Relaxed crystal structures

Rb2MnF6 (P63mc), relaxed in r2SCAN+U+rVV10:
{"group": "P6_3mc", "cell": {"a": 5.844, "c": 9.452}, "sites": [["Rb", "2a", 0, 0, 0], ["Rb", "2b", "1/3", "2/3", 0.2266], ["Mn", "2b", "1/3", "2/3", 0.8446], ["F", "6c", 0.1842, 0.8158, 0.7383], ["F", "6c", 0.4786, 0.5214, 0.9569]]}

Rb2MnF5 (Cmc21), relaxed in r2SCAN+U+rVV10:
{"group": "Cmc2_1", "cell": {"a": 8.467, "b": 11.718, "c": 5.936}, "sites": [["Rb", "8b", 0.2452, 0.858, 0.25], ["Mn", "4a", 0, 0.1204, 0.2542], ["F", "4a", 0, 0.0037, 0.4754], ["F", "4a", 0, 0.2311, 0.0296], ["F", "4a", 0, 0.2436, 0.4886], ["F", "8b", 0.218, 0.1111, 0.2463]]}

MnVF8 (C2/m), relaxed in r2SCAN+U+rVV10:
{"group": "C2/m", "cell": {"a": 8.607, "b": 3.787, "c": 8.169, "beta": 118.06}, "sites": [["Mn", "2a", 0, 0, 0], ["V", "2c", 0, 0, 0.5], ["F", "2b", 0, 0.5, 0], ["F", "2d", 0, 0.5, 0.5], ["F", "4i", -0.0051, 0, 0.2826], ["F", "4i", 0.2328, 0, 0.1351], ["F", "4i", 0.2272, 0, 0.6065]]}

VF5 (I4/m), relaxed in r2SCAN+U+rVV10:
{"group": "I4/m", "cell": {"a": 6.201, "c": 3.806}, "sites": [["V", "2a", 0, 0, 0], ["F", "2b", 0, 0, 0.5], ["F", "8h", 0.2682, 0.0802, 0]]}

Rb2NaMnF6 (I4/mmm), relaxed in r2SCAN+U+rVV10:
{"group": "I4/mmm", "cell": {"a": 5.835, "c": 8.641}, "sites": [["Mn", "2a", 0, 0, 0], ["Na", "2b", 0, 0, 0.5], ["Rb", "4d", 0, 0.5, 0.25], ["F", "4e", 0, 0, 0.2419], ["F", "8h", 0.2266, 0.2266, 0]]}
